Relaxed surfaces of MgLi2C2O8H4 (P21/c)

Miller indices refer to the conventional cell with roughly a = 10.5 Å, b = 4.6 Å, c = 5.7 Å, beta = 75.5°. A slab's termination, or an adsorbate's site, needn't be the most stable one. Unless it was free, the lattice is the bulk crystal's, which may come from another functional.

A (100) slab (4 C, 8 H, 4 Li, 2 Mg and 16 O atoms), relaxed in r2SCAN+rVV10:
34
Lattice="4.7042 0 0 0 5.6676 0 0 0 24.5856" pbc="T T F"
H 3.852 0.43 7.132
H 3.204 3.263 7.132
O 3.327 2.425 7.6
O 3.73 5.259 7.6
H 4.104 2.631 8.184
H 2.953 5.464 8.184
Li 2.177 2.058 9.197
Li 0.175 4.892 9.197
O 1.844 0.114 9.397
O 0.508 2.948 9.397
C 4.648 2.544 10.489
C 2.408 5.378 10.489
O 3.38 2.625 10.602
O 3.676 5.459 10.602
O 0.666 2.048 11.435
O 1.687 4.882 11.435
Mg 0 0.229 12.293
Mg 2.352 3.063 12.293
O 3.018 1.244 13.151
O 4.039 4.078 13.151
O 1.028 0.668 13.983
O 1.324 3.502 13.983
C 2.296 0.748 14.097
C 0.056 3.582 14.097
O 2.86 0.345 15.189
O 4.196 3.179 15.189
Li 4.529 1.234 15.389
Li 2.527 4.068 15.389
H 1.752 0.662 16.401
H 0.6 3.496 16.401
O 0.974 0.867 16.986
O 1.378 3.701 16.986
H 0.852 0.029 17.454
H 1.5 2.863 17.454

A (100) slab (8 C, 16 H, 8 Li, 4 Mg and 32 O atoms), relaxed in r2SCAN+rVV10 with the first 40 atoms held:
68
Lattice="4.7042 0 0 0 5.6676 0 0 0 35.6504" pbc="T T F"
O 0.67 2.046 11.439
O 1.683 4.88 11.439
Mg 0 0.229 12.293
Mg 2.352 3.063 12.293
O 3.022 1.246 13.147
O 4.035 4.08 13.147
O 1.036 0.66 13.985
O 1.316 3.494 13.985
C 2.305 0.746 14.094
C 0.047 3.58 14.094
O 2.876 0.34 15.182
O 4.181 3.174 15.182
Li 4.541 1.241 15.392
Li 2.515 4.075 15.392
H 1.769 0.645 16.378
H 0.583 3.479 16.378
O 1.011 0.896 16.971
O 1.341 3.73 16.971
H 0.811 0.064 17.426
H 1.541 2.898 17.426
H 3.163 0.624 18.225
H 3.893 3.458 18.225
O 3.694 2.626 18.68
O 3.363 5.46 18.68
H 4.121 0.043 19.273
H 2.935 2.877 19.273
Li 0.163 2.281 20.259
Li 2.189 5.115 20.259
O 0.523 0.348 20.468
O 1.829 3.182 20.468
C 2.399 2.776 21.557
C 4.657 5.61 21.557
O 3.389 0.028 21.666
O 3.668 2.862 21.666
O 1.683 2.276 22.504
O 0.67 5.11 22.504
Mg 2.352 0.459 23.358
Mg 0 3.293 23.358
O 4.035 1.476 24.211
O 3.022 4.31 24.211
H 3.855 0.423 7.141
H 3.202 3.257 7.141
O 3.321 2.417 7.606
O 3.735 5.25 7.606
H 4.103 2.618 8.185
H 2.953 5.452 8.185
Li 2.18 2.054 9.199
Li 0.172 4.888 9.199
O 1.839 0.111 9.4
O 0.513 2.945 9.4
C 4.653 2.542 10.491
C 2.404 5.376 10.491
O 3.384 2.623 10.603
O 3.672 5.456 10.603
O 1.32 0.899 25.047
O 1.032 3.733 25.047
C 0.052 0.98 25.159
C 2.3 3.814 25.159
O 4.191 0.577 26.251
O 2.865 3.411 26.251
Li 2.525 1.468 26.451
Li 4.532 4.302 26.451
H 0.601 0.904 27.465
H 1.751 3.738 27.465
O 1.383 1.105 28.044
O 0.969 3.939 28.044
H 1.503 0.266 28.509
H 0.849 3.099 28.509
